Orthorhombic Sr2ZnSbP from first principles

Sr2ZnSbP was derived from Sr2ZnSb2 (Ibam; itself a constructed crystal) by replacing 50% of the Sb by P in an ordered pattern.

Method
The geometry is from HSE06 (VASP, 450 eV cutoff) under symmetry constraints. Values from r2SCAN (VASP), the machine-learned potential MACE-MPA-0 and PBEsol (VASP) follow a separate relaxation.

Computing times, on virtual CPUs of a shared AMD EPYC server
Method | k-points | One run
HSE06 (VASP) | 3×3×3 | 18 min on 16 CPUs
PBEsol (VASP) | 6×6×6 | 2.8 min on 4 CPUs
r2SCAN (VASP) | 6×6×6 | 4.8 min on 16 CPUs
MACE-MPA-0 | n/a | under 1 s on 1 CPU
One run is the wall time to compute the 10-atom cell from scratch, at fixed geometry with those k-points, plus any analysis of its bands, orbitals and charges, which differs between methods. Semilocal runs correct the energies, forces and stresses of HSE06 (VASP) for a coarse k-mesh, and a single run's time leaves them out.

Spin-orbit coupling is left out of the properties listed below, though the crystal holds Sb. The formation energy's elemental references include orthorhombic P. The HSE06 k-mesh is coarse, which can put its gap about 0.05 eV off.

Structure
Orthorhombic, Ima2 (No. 46), with a = 6.487 Å, b = 12.986 Å, c = 6.809 Å
Zn 4a (0, 0, 0.262)
Sr 4b (1/4, 0.3712, 0.055), 4b (1/4, 0.6482, 0.438)
Sb 4b (1/4, 0.1191, 0.036)
P 4b (3/4, 0.1072, 0.459)

Properties
Property | HSE06 | r2SCAN | MACE-MPA-0 | PBEsol
Band gap (eV) | 0.95 | 0.64 | n/a | 0.28
Formation energy (eV/atom) | −0.955 | −1.024 | −0.850 | −0.858
Volume per atom (Å³) | 28.68 | 28.67 | 29.04 | 27.72
Bulk modulus (GPa) | n/a | n/a | 40 | n/a
Harmonic-mean electron mass (m_e) | n/a | 0.594 | n/a | n/a
Harmonic-mean hole mass (m_e) | n/a | 0.36 | n/a | n/a

In HSE06 the gap is indirect; the valence edge is mainly Sb p and P p.

Stability
At 0 K, MACE-MPA-0 finds no imaginary vibration in a supercell of 80 atoms. Its HSE06 energy of mixing from Sr2ZnSb2 and Sr2ZnP2 in the Ibam structure is +38 meV/atom.